Relaxed structures from a DFT study of La on W's site at the coherent twin boundary on (112) in W (Im-3m)

They can include metastable forms and reference structures, such as a clean host or a free molecule. Learned potentials proposed many of the starting structures, and made any amorphous part.

A guest at one site (LaW167), relaxed in r2SCAN with the slip held:
168
Lattice="0 -8.9631 0 8.2331 4.4815 0 0 0 36.4246" pbc="T T T"
W 0.911 -6.722 1.188
W 3.662 -6.722 1.186
W 0.916 -2.241 1.188
W 3.658 -2.241 1.188
W 6.401 -2.241 1.186
W 6.404 2.241 1.188
W 0.004 -4.482 2.48
W 2.748 -4.48 2.477
W 5.496 -4.477 2.476
W 0.004 0 2.48
W 2.748 -0.001 2.477
W 5.496 -0.005 2.476
W 1.841 -6.722 3.76
W 1.834 -2.241 3.776
W 4.577 -2.241 3.781
W 7.327 -2.241 3.785
W 4.581 2.241 3.766
W 7.322 2.241 3.77
W 3.679 -4.485 5.043
W 3.679 0.004 5.043
W 0.927 -4.475 5.055
W 6.407 -4.49 5.058
W 0.927 -0.006 5.055
W 6.407 0.008 5.058
W 2.769 -6.722 6.322
W 8.213 -2.241 6.303
W 2.734 -2.241 6.376
W 5.474 -2.241 6.366
W 5.49 2.241 6.351
W 8.218 2.241 6.358
W 4.582 -4.483 7.633
W 7.288 -4.51 7.615
W 1.869 -4.424 7.597
W 1.869 -0.057 7.597
W 4.582 0.002 7.633
W 7.288 0.029 7.615
La 0.893 -6.722 9.022
W 3.739 -6.722 9.022
W 0.883 -2.241 9.022
W 3.652 -2.241 9.022
W 6.298 -2.241 9.022
W 6.386 2.241 9.022
W 4.582 -4.483 10.411
W 7.288 -4.51 10.429
W 1.869 -4.424 10.448
W 1.869 -0.057 10.448
W 4.582 0.002 10.411
W 7.288 0.029 10.429
W 2.769 -6.722 11.723
W 2.734 -2.241 11.669
W 5.474 -2.241 11.679
W 8.213 -2.241 11.741
W 5.49 2.241 11.694
W 8.218 2.241 11.687
W 0.927 -4.475 12.989
W 3.679 -4.485 13.002
W 6.407 -4.49 12.987
W 0.927 -0.006 12.989
W 3.679 0.004 13.002
W 6.407 0.008 12.987
W 1.841 -6.722 14.284
W 1.834 -2.241 14.269
W 4.577 -2.241 14.264
W 7.327 -2.241 14.259
W 4.581 2.241 14.278
W 7.322 2.241 14.275
W 0.004 -4.482 15.565
W 2.748 -4.48 15.568
W 5.496 -4.477 15.569
W 0.004 0 15.565
W 2.748 -0.001 15.568
W 5.496 -0.005 15.569
W 0.911 -6.722 16.857
W 3.662 -6.722 16.859
W 0.916 -2.241 16.856
W 3.658 -2.241 16.857
W 6.401 -2.241 16.859
W 6.404 2.241 16.857
W 1.829 -4.482 18.15
W 4.573 -4.482 18.15
W 7.319 -4.483 18.15
W 1.829 0.001 18.15
W 4.573 0 18.15
W 7.319 0.001 18.15
W 2.742 -6.722 19.441
W 2.743 -2.241 19.44
W 5.487 -2.241 19.44
W 8.231 -2.241 19.441
W 5.487 2.241 19.442
W 8.231 2.241 19.44
W 0.911 -4.481 20.734
W 3.656 -4.481 20.734
W 6.4 -4.482 20.733
W 0.911 0 20.734
W 3.656 0 20.734
W 6.4 0 20.733
W 1.823 -6.722 22.026
W 1.823 -2.241 22.026
W 4.568 -2.241 22.026
W 7.312 -2.241 22.026
W 4.567 2.241 22.026
W 7.311 2.241 22.026
W 2.735 -4.482 23.31
W 5.479 -4.482 23.311
W 8.223 -4.481 23.31
W 2.735 0 23.31
W 5.479 0 23.311
W 8.223 0 23.31
W 0.917 -6.722 24.607
W 3.661 -6.722 24.608
W 0.917 -2.241 24.607
W 3.662 -2.241 24.607
W 6.406 -2.241 24.608
W 6.406 2.241 24.607
W 1.827 -4.481 25.868
W 4.571 -4.481 25.868
W 7.315 -4.482 25.868
W 1.827 0 25.868
W 4.571 0 25.868
W 7.315 0 25.868
W 0.018 -6.722 27.235
W 2.762 -6.722 27.235
W 0.017 -2.241 27.235
W 2.761 -2.241 27.235
W 5.506 -2.241 27.235
W 5.505 2.241 27.235
W 1.827 -4.481 28.601
W 4.571 -4.481 28.602
W 7.315 -4.482 28.601
W 1.827 0 28.601
W 4.571 0 28.602
W 7.315 0 28.601
W 0.917 -6.722 29.862
W 3.661 -6.722 29.861
W 0.917 -2.241 29.862
W 3.662 -2.241 29.862
W 6.406 -2.241 29.862
W 6.406 2.241 29.862
W 2.735 -4.482 31.159
W 5.479 -4.482 31.158
W 8.223 -4.481 31.159
W 2.735 0 31.159
W 5.479 0 31.158
W 8.223 0 31.159
W 1.823 -6.722 32.443
W 1.823 -2.241 32.443
W 4.568 -2.241 32.443
W 7.312 -2.241 32.443
W 4.567 2.241 32.443
W 7.311 2.241 32.443
W 0.911 -4.481 33.735
W 3.656 -4.481 33.736
W 6.4 -4.482 33.736
W 0.911 0 33.735
W 3.656 0 33.736
W 6.4 0 33.736
W 2.742 -6.722 35.028
W 2.743 -2.241 35.029
W 5.487 -2.241 35.03
W 8.231 -2.241 35.028
W 5.487 2.241 35.028
W 8.231 2.241 35.029
W 1.829 -4.482 36.319
W 4.573 -4.482 36.319
W 7.319 -4.483 36.319
W 1.829 0.001 36.319
W 4.573 0 36.319
W 7.319 0.001 36.319

A guest at one site (LaW167), relaxed in r2SCAN with the slip held:
168
Lattice="0 -8.9631 0 8.2331 4.4815 0 0 0 36.4246" pbc="T T T"
W 0.919 -6.721 1.191
W 3.662 -6.722 1.187
W 0.919 -2.242 1.191
W 3.662 -2.241 1.187
W 6.409 -2.244 1.188
W 6.409 2.244 1.188
W 0.001 -4.482 2.476
W 2.744 -4.482 2.482
W 5.485 -4.482 2.485
W 0.006 0 2.49
W 2.749 0 2.472
W 5.489 0 2.477
W 1.829 -6.718 3.774
W 1.829 -2.245 3.774
W 4.577 -2.24 3.768
W 7.311 -2.237 3.767
W 4.577 2.24 3.768
W 7.311 2.237 3.767
W 0.895 0 5.04
W 3.675 0 5.05
W 6.41 0 5.048
W 0.91 -4.482 5.058
W 3.653 -4.482 5.07
W 6.397 -4.482 5.053
W 8.188 -2.213 6.347
W 8.188 2.213 6.347
W 2.743 -6.689 6.353
W 2.743 -2.274 6.353
W 5.47 -2.24 6.361
W 5.47 2.24 6.361
W 1.837 -4.482 7.646
W 4.593 -4.482 7.634
W 7.24 -4.482 7.616
W 4.661 0 7.626
W 7.301 0 7.631
La 1.839 0 7.802
W 6.393 -2.241 9.034
W 6.393 2.241 9.034
W 3.689 -6.652 9.071
W 0.88 -6.62 9.07
W 0.88 -2.343 9.07
W 3.689 -2.311 9.071
W 1.843 -4.482 10.423
W 4.6 -4.482 10.399
W 7.372 -4.482 10.386
W 4.579 0 10.387
W 7.33 0 10.411
W 1.869 0 10.543
W -0.001 -6.716 11.686
W 2.762 -6.707 11.693
W 2.762 -2.256 11.693
W -0.001 -2.247 11.686
W 5.506 -2.241 11.678
W 5.506 2.241 11.678
W 0.926 -4.482 12.983
W 3.678 -4.482 12.976
W 6.42 -4.482 12.974
W 0.931 0 12.98
W 3.691 0 12.989
W 6.413 0 12.976
W 1.843 -6.72 14.267
W 1.843 -2.243 14.267
W 4.587 -2.241 14.265
W 7.331 -2.243 14.264
W 4.587 2.241 14.265
W 7.331 2.243 14.264
W 0.005 -4.482 15.557
W 2.751 -4.482 15.559
W 5.494 -4.482 15.554
W 0.003 0 15.565
W 2.749 0 15.558
W 5.499 0 15.56
W 0.916 -6.721 16.853
W 3.662 -6.722 16.85
W 0.916 -2.242 16.853
W 3.662 -2.241 16.85
W 6.405 -2.24 16.852
W 6.405 2.24 16.852
W 1.828 -4.482 18.142
W 4.573 -4.482 18.144
W 7.317 -4.482 18.142
W 1.83 0 18.144
W 4.571 0 18.143
W 7.316 0 18.144
W 2.74 -6.723 19.437
W 2.74 -2.241 19.437
W 5.484 -2.241 19.436
W 8.228 -2.242 19.436
W 5.484 2.241 19.436
W 8.228 2.242 19.436
W 0.906 -4.482 20.728
W 3.651 -4.482 20.727
W 6.395 -4.482 20.729
W 0.906 0 20.728
W 3.65 0 20.728
W 6.394 0 20.728
W 1.816 -6.722 22.021
W 1.816 -2.241 22.021
W 4.56 -2.241 22.022
W 7.305 -2.241 22.022
W 4.56 2.241 22.022
W 7.305 2.241 22.022
W 2.725 -4.482 23.306
W 5.469 -4.482 23.305
W 8.214 -4.482 23.306
W 2.725 0 23.306
W 5.47 0 23.306
W 8.214 0 23.306
W 0.906 -6.722 24.604
W 3.65 -6.722 24.603
W 0.906 -2.241 24.604
W 3.65 -2.241 24.603
W 6.395 -2.241 24.604
W 6.395 2.241 24.604
W 1.812 -4.482 25.865
W 4.557 -4.482 25.865
W 7.3 -4.482 25.864
W 1.813 0 25.864
W 4.556 0 25.864
W 7.3 0 25.865
W 0.005 -6.723 27.232
W 2.749 -6.722 27.232
W 0.005 -2.24 27.232
W 2.749 -2.241 27.232
W 5.495 -2.241 27.233
W 5.495 2.241 27.233
W 1.829 -4.482 28.598
W 4.573 -4.482 28.599
W 7.318 -4.482 28.599
W 1.828 0 28.599
W 4.575 0 28.597
W 7.319 0 28.6
W 0.921 -6.722 29.861
W 3.666 -6.722 29.861
W 0.921 -2.241 29.861
W 3.666 -2.241 29.861
W 6.41 -2.241 29.861
W 6.41 2.241 29.861
W 2.741 -4.482 31.159
W 5.485 -4.482 31.159
W 8.229 -4.482 31.159
W 2.742 0 31.158
W 5.485 0 31.158
W 8.23 0 31.159
W 1.83 -6.723 32.442
W 1.83 -2.24 32.442
W 4.575 -2.241 32.443
W 7.319 -2.241 32.442
W 4.575 2.241 32.443
W 7.319 2.241 32.442
W 0.918 -4.482 33.737
W 3.662 -4.482 33.736
W 6.408 -4.482 33.736
W 0.918 0 33.735
W 3.662 0 33.736
W 6.407 0 33.735
W 0.005 -6.722 35.028
W 2.749 -6.722 35.029
W 0.005 -2.241 35.028
W 2.749 -2.241 35.029
W 5.493 -2.24 35.028
W 5.493 2.24 35.028
W 1.835 -4.482 36.321
W 4.579 -4.482 36.322
W 7.322 -4.482 36.321
W 1.832 0 36.323
W 4.579 0 36.32
W 7.322 0 36.321

A guest at one site (LaW167), relaxed in r2SCAN with the slip held:
168
Lattice="0 -8.9631 0 8.2331 4.4815 0 0 0 36.4246" pbc="T T T"
W 0.914 -6.722 1.179
W 3.661 -6.722 1.184
W 0.909 -2.241 1.191
W 3.653 -2.241 1.198
W 6.405 -2.241 1.2
W 6.4 2.241 1.188
W 0.005 -4.476 2.482
W 2.75 -4.478 2.476
W 5.486 -4.485 2.477
W 0.005 -0.006 2.482
W 2.75 -0.004 2.476
W 5.486 0.004 2.477
W 1.875 -6.722 3.739
W 7.314 -2.241 3.75
W 1.836 -2.241 3.789
W 4.577 -2.241 3.778
W 4.582 2.241 3.772
W 7.322 2.241 3.774
W 6.381 -4.528 5.05
W 6.381 0.046 5.05
W 3.674 -4.48 5.071
W 0.945 -4.446 5.063
W 0.945 -0.036 5.063
W 3.674 -0.002 5.071
La 0.004 -6.722 6.424
W 2.799 -6.722 6.381
W 0.025 -2.241 6.386
W 2.782 -2.241 6.379
W 5.464 -2.241 6.384
W 5.489 2.241 6.385
W 4.621 -4.479 7.663
W 7.349 -4.525 7.683
W 1.931 -4.433 7.689
W 1.931 -0.049 7.689
W 4.621 -0.002 7.663
W 7.349 0.043 7.683
W 3.655 -6.722 9.047
W 6.395 2.241 9.031
W 0.917 -6.722 9.081
W 0.903 -2.241 9.058
W 3.636 -2.241 9.058
W 6.349 -2.241 9.115
W 1.807 -4.478 10.421
W 4.549 -4.49 10.41
W 7.299 -4.481 10.421
W 1.807 -0.003 10.421
W 4.549 0.008 10.41
W 7.299 -0.001 10.421
W 2.73 -6.722 11.678
W 2.729 -2.241 11.675
W 5.474 -2.241 11.675
W 8.222 -2.241 11.69
W 5.475 2.241 11.673
W 8.214 2.241 11.679
W 0.915 -4.481 12.977
W 3.659 -4.482 12.976
W 6.402 -4.48 12.974
W 0.915 -0.001 12.977
W 3.659 0 12.976
W 6.402 -0.002 12.974
W 1.832 -6.722 14.262
W 1.83 -2.241 14.26
W 4.574 -2.241 14.261
W 7.317 -2.241 14.26
W 4.575 2.241 14.259
W 7.318 2.241 14.26
W 0.001 -4.481 15.554
W 2.746 -4.482 15.555
W 5.49 -4.482 15.555
W 0.001 -0.001 15.554
W 2.746 0.001 15.555
W 5.49 0.001 15.555
W 0.917 -6.722 16.847
W 3.662 -6.722 16.847
W 0.917 -2.241 16.847
W 3.661 -2.241 16.847
W 6.406 -2.241 16.849
W 6.405 2.241 16.848
W 1.833 -4.482 18.139
W 4.578 -4.481 18.139
W 7.323 -4.481 18.14
W 1.833 0 18.139
W 4.578 0 18.139
W 7.323 0 18.14
W 0.005 -6.722 19.432
W 2.749 -6.722 19.431
W 0.005 -2.241 19.432
W 2.749 -2.241 19.431
W 5.494 -2.241 19.431
W 5.494 2.241 19.431
W 0.92 -4.482 20.725
W 3.664 -4.481 20.725
W 6.408 -4.482 20.724
W 0.92 0 20.725
W 3.664 0 20.725
W 6.408 0 20.724
W 1.832 -6.722 22.018
W 1.832 -2.241 22.019
W 4.576 -2.241 22.019
W 7.321 -2.241 22.018
W 4.576 2.241 22.019
W 7.321 2.241 22.018
W -0.001 -4.481 23.303
W 2.744 -4.482 23.303
W 5.489 -4.482 23.303
W -0.001 0 23.303
W 2.744 0 23.303
W 5.489 0 23.303
W 0.926 -6.722 24.6
W 3.671 -6.722 24.6
W 0.926 -2.241 24.6
W 3.67 -2.241 24.6
W 6.415 -2.241 24.601
W 6.415 2.241 24.601
W 1.837 -4.482 25.861
W 4.58 -4.482 25.863
W 7.325 -4.481 25.863
W 1.837 0 25.861
W 4.58 0 25.863
W 7.325 0 25.863
W 0.016 -6.722 27.228
W 2.761 -6.722 27.228
W 0.017 -2.241 27.228
W 2.761 -2.241 27.229
W 5.505 -2.241 27.23
W 5.505 2.241 27.229
W 1.814 -4.482 28.597
W 4.56 -4.481 28.598
W 7.303 -4.482 28.598
W 1.814 0 28.597
W 4.56 0 28.598
W 7.303 0 28.598
W 0.906 -6.722 29.858
W 3.65 -6.722 29.858
W 0.906 -2.241 29.859
W 3.65 -2.241 29.858
W 6.395 -2.241 29.859
W 6.395 2.241 29.859
W 2.723 -4.481 31.156
W 5.466 -4.481 31.156
W 8.212 -4.481 31.157
W 2.723 0 31.156
W 5.466 0 31.156
W 8.212 0 31.157
W 1.81 -6.722 32.441
W 1.812 -2.241 32.441
W 4.557 -2.241 32.442
W 7.299 -2.241 32.44
W 4.556 2.241 32.441
W 7.301 2.241 32.441
W 0.9 -4.482 33.735
W 3.645 -4.482 33.735
W 6.39 -4.482 33.735
W 0.9 0.001 33.735
W 3.645 0.001 33.735
W 6.39 0 33.735
W 2.735 -6.722 35.027
W 2.733 -2.241 35.03
W 5.476 -2.241 35.028
W 8.221 -2.241 35.03
W 5.479 2.241 35.026
W 8.223 2.241 35.03
W 1.824 -4.481 36.32
W 4.569 -4.479 36.321
W 7.313 -4.484 36.323
W 1.824 -0.001 36.32
W 4.569 -0.002 36.321
W 7.313 0.002 36.323

A guest at one site (LaW167), relaxed in r2SCAN with the slip held:
168
Lattice="0 -8.9631 0 8.2331 4.4815 0 0 0 36.4246" pbc="T T T"
La 0.918 -6.722 1.216
W 3.703 -6.722 1.211
W 0.917 -2.241 1.211
W 3.682 -2.241 1.212
W 6.365 -2.241 1.21
W 6.385 2.241 1.21
W 5.499 -4.481 2.523
W 2.795 -4.437 2.546
W 2.795 -0.045 2.546
W 5.499 -0.001 2.523
W 8.226 0.042 2.534
W 8.226 4.439 2.534
W 1.845 -2.241 3.827
W 4.585 -2.241 3.833
W 4.591 2.241 3.82
W 7.331 2.241 3.81
W 1.856 -6.722 3.86
W 7.293 -2.241 3.877
W 0.926 -4.474 5.114
W 3.68 -4.476 5.118
W 6.414 -4.487 5.12
W 0.926 -0.008 5.114
W 3.68 -0.005 5.118
W 6.414 0.005 5.12
W 2.743 -6.722 6.4
W 0.005 -2.241 6.409
W 2.749 -2.241 6.413
W 5.486 -2.241 6.419
W 8.231 -2.241 6.424
W 5.495 2.241 6.401
W 1.836 -4.479 7.67
W 4.58 -4.485 7.673
W 7.324 -4.483 7.676
W 1.836 -0.003 7.67
W 4.58 0.003 7.673
W 7.324 0.002 7.676
W 0.908 -6.722 9.038
W 3.65 -6.722 9.04
W 0.904 -2.241 9.039
W 3.649 -2.241 9.043
W 6.393 -2.241 9.042
W 6.392 2.241 9.04
W 1.837 -4.482 10.408
W 4.583 -4.481 10.409
W 7.327 -4.481 10.409
W 1.837 0 10.408
W 4.583 0 10.409
W 7.327 0 10.409
W 0.002 -6.722 11.67
W 2.746 -6.722 11.668
W 0.002 -2.241 11.67
W 2.746 -2.241 11.669
W 5.49 -2.241 11.671
W 5.49 2.241 11.669
W 0.928 -4.482 12.968
W 3.672 -4.482 12.967
W 6.416 -4.482 12.968
W 0.928 0 12.968
W 3.672 0 12.967
W 6.416 0 12.968
W 1.838 -6.722 14.252
W 1.838 -2.241 14.252
W 4.582 -2.241 14.252
W 7.327 -2.241 14.252
W 4.582 2.241 14.252
W 7.326 2.241 14.252
W 0.005 -4.482 15.546
W 2.749 -4.481 15.545
W 5.493 -4.481 15.546
W 0.005 0 15.546
W 2.749 0 15.545
W 5.493 0 15.546
W 0.917 -6.722 16.838
W 3.661 -6.722 16.838
W 0.917 -2.241 16.838
W 3.661 -2.241 16.838
W 6.405 -2.241 16.838
W 6.405 2.241 16.838
W 1.83 -4.482 18.131
W 4.574 -4.482 18.13
W 7.318 -4.481 18.131
W 1.83 0 18.131
W 4.574 0 18.13
W 7.318 0 18.131
W 2.742 -6.722 19.423
W 2.743 -2.241 19.423
W 5.487 -2.241 19.423
W 8.231 -2.241 19.423
W 5.487 2.241 19.423
W 8.231 2.241 19.423
W 0.91 -4.481 20.715
W 3.655 -4.482 20.715
W 6.399 -4.482 20.715
W 0.91 0 20.715
W 3.655 0 20.715
W 6.399 0 20.715
W 1.821 -6.722 22.009
W 1.821 -2.241 22.009
W 4.566 -2.241 22.009
W 7.31 -2.241 22.009
W 4.566 2.241 22.009
W 7.31 2.241 22.009
W 2.732 -4.481 23.293
W 5.476 -4.481 23.294
W 8.22 -4.481 23.294
W 2.732 0 23.293
W 5.476 0 23.294
W 8.22 0 23.294
W 0.913 -6.722 24.592
W 3.657 -6.722 24.591
W 0.913 -2.241 24.591
W 3.658 -2.241 24.591
W 6.402 -2.241 24.592
W 6.402 2.241 24.592
W 1.821 -4.481 25.852
W 4.565 -4.482 25.852
W 7.31 -4.482 25.853
W 1.821 -0.001 25.852
W 4.565 0 25.852
W 7.31 0 25.853
W 0.01 -6.722 27.219
W 2.753 -6.722 27.22
W 0.01 -2.241 27.222
W 2.755 -2.241 27.22
W 5.5 -2.241 27.22
W 5.498 2.241 27.22
W 1.821 -4.482 28.588
W 4.566 -4.482 28.587
W 7.311 -4.482 28.589
W 1.821 0.001 28.588
W 4.566 0 28.587
W 7.311 0 28.589
W 3.659 -6.722 29.85
W 6.403 2.241 29.848
W 0.91 -6.722 29.851
W 0.914 -2.241 29.851
W 3.657 -2.241 29.852
W 6.399 -2.241 29.85
W 2.733 -4.48 31.146
W 5.478 -4.479 31.148
W 2.733 -0.002 31.146
W 5.478 -0.003 31.148
W 8.222 -4.483 31.151
W 8.222 0.001 31.151
W 1.824 -6.722 32.421
W 1.817 -2.241 32.436
W 4.561 -2.241 32.442
W 7.312 -2.241 32.444
W 4.57 2.241 32.426
W 7.307 2.241 32.431
W 0.911 -4.473 33.725
W 3.657 -4.478 33.722
W 6.391 -4.486 33.723
W 0.911 -0.008 33.725
W 3.657 -0.004 33.722
W 6.391 0.005 33.723
W 2.778 -6.722 34.976
W 2.737 -2.241 35.04
W 5.477 -2.241 35.028
W 8.215 -2.241 34.989
W 5.485 2.241 35.017
W 8.223 2.241 35.021
W 4.568 -4.481 36.325
W 7.273 -4.525 36.302
W 1.84 -4.441 36.314
W 1.84 -0.04 36.314
W 4.568 -0.001 36.325
W 7.273 0.043 36.302

A guest at one site (LaW167), relaxed in r2SCAN with the slip held:
168
Lattice="0 -8.9631 0 8.2331 4.4815 0 0 0 36.4246" pbc="T T T"
W 0.904 -6.683 1.239
W 0.904 -2.281 1.239
W 6.411 -2.241 1.228
W 6.411 2.241 1.228
W 3.706 -6.678 1.251
W 3.706 -2.285 1.251
W 0.01 -4.482 2.513
W 2.757 -4.482 2.531
W 5.496 -4.482 2.536
W 5.503 0 2.523
W 8.203 -4.482 2.579
W 2.764 0 2.566
W 1.836 -6.715 3.829
W 1.836 -2.248 3.829
W 4.59 -2.245 3.831
W 7.323 -2.236 3.833
W 4.59 2.245 3.831
W 7.323 2.236 3.833
W 0.931 -4.482 5.109
W 3.673 -4.482 5.113
W 6.412 -4.482 5.119
W 0.925 0 5.122
W 3.671 0 5.099
W 6.421 0 5.103
W 0 -6.722 6.412
W 2.743 -6.72 6.407
W 0 -2.241 6.412
W 2.743 -2.243 6.407
W 5.488 -2.238 6.41
W 5.488 2.238 6.41
W 1.834 -4.482 7.67
W 4.58 -4.482 7.673
W 7.323 -4.482 7.672
W 1.842 0 7.669
W 4.583 0 7.672
W 7.325 0 7.669
W 0.904 -6.724 9.039
W 3.647 -6.722 9.04
W 0.904 -2.24 9.039
W 3.647 -2.241 9.04
W 6.392 -2.241 9.041
W 6.392 2.241 9.041
W 1.837 -4.482 10.407
W 4.58 -4.482 10.407
W 7.324 -4.482 10.407
W 1.836 0 10.408
W 4.58 0 10.407
W 7.325 0 10.406
W 0 -6.722 11.668
W 2.745 -6.722 11.668
W 0 -2.241 11.668
W 2.745 -2.241 11.668
W 5.489 -2.241 11.668
W 5.489 2.241 11.668
W 0.927 -4.482 12.966
W 3.671 -4.482 12.966
W 6.415 -4.482 12.966
W 0.927 0 12.966
W 3.671 0 12.966
W 6.416 0 12.966
W 1.838 -6.722 14.25
W 1.838 -2.241 14.25
W 4.582 -2.241 14.25
W 7.326 -2.241 14.25
W 4.582 2.241 14.25
W 7.326 2.241 14.25
W 0.004 -4.482 15.544
W 2.749 -4.482 15.544
W 5.493 -4.482 15.544
W 0.004 0 15.544
W 2.749 0 15.544
W 5.493 0 15.544
W 0.917 -6.722 16.836
W 3.661 -6.722 16.836
W 0.917 -2.241 16.836
W 3.661 -2.241 16.836
W 6.405 -2.241 16.836
W 6.405 2.241 16.836
W 1.83 -4.482 18.128
W 4.574 -4.482 18.129
W 7.318 -4.482 18.128
W 1.83 0 18.128
W 4.574 0 18.129
W 7.318 0 18.128
W 2.743 -6.722 19.421
W 2.743 -2.241 19.421
W 5.487 -2.241 19.421
W 8.231 -2.241 19.421
W 5.487 2.241 19.421
W 8.231 2.241 19.421
W 0.91 -4.482 20.713
W 3.655 -4.482 20.713
W 6.399 -4.482 20.713
W 0.91 0 20.713
W 3.655 0 20.713
W 6.399 0 20.713
W 1.822 -6.722 22.007
W 1.822 -2.241 22.007
W 4.566 -2.241 22.007
W 7.31 -2.241 22.007
W 4.566 2.241 22.007
W 7.31 2.241 22.007
W 2.732 -4.482 23.291
W 5.477 -4.482 23.291
W 8.221 -4.482 23.291
W 2.732 0 23.291
W 5.477 0 23.291
W 8.221 0 23.291
W 0.914 -6.722 24.589
W 3.659 -6.722 24.589
W 0.914 -2.241 24.589
W 3.659 -2.241 24.589
W 6.403 -2.241 24.589
W 6.403 2.241 24.589
W 1.822 -4.482 25.85
W 7.312 -4.482 25.85
W 1.823 0 25.849
W 4.568 0 25.85
W 7.312 0 25.85
W 4.567 -4.482 25.851
W 0.012 -6.722 27.217
W 2.755 -6.724 27.218
W 0.012 -2.241 27.217
W 2.755 -2.24 27.218
W 5.5 -2.241 27.216
W 5.5 2.241 27.216
W 1.825 -4.482 28.587
W 4.568 -4.482 28.588
W 7.31 -4.482 28.585
W 1.817 0 28.588
W 4.569 0 28.585
W 7.312 0 28.584
W 0.916 -6.72 29.85
W 3.66 -6.722 29.845
W 0.916 -2.243 29.85
W 3.66 -2.241 29.845
W 6.405 -2.243 29.847
W 6.405 2.243 29.847
W 2.728 -4.482 31.148
W 2.734 0 31.135
W 5.48 0 31.138
W 8.219 0 31.144
W 5.471 -4.482 31.154
W 8.221 -4.482 31.158
W 1.823 -6.715 32.428
W 1.823 -2.248 32.428
W 4.569 -2.246 32.424
W 7.303 -2.236 32.426
W 4.569 2.246 32.424
W 7.303 2.236 32.426
W 0.902 -4.482 33.726
W 3.649 -4.482 33.744
W 6.389 -4.482 33.733
W 0.895 0 33.691
W 3.69 0 33.678
W 6.396 0 33.721
W 2.755 -6.683 35.018
W 2.755 -2.281 35.018
W 5.482 -2.241 35.029
W 8.186 -2.197 35.006
W 5.482 2.241 35.029
W 8.186 2.197 35.006
W 1.83 -4.482 36.341
W 4.594 -4.482 36.341
W 7.276 -4.482 36.34
La 1.83 0 36.341
W 4.617 0 36.341
W 7.299 0 36.34
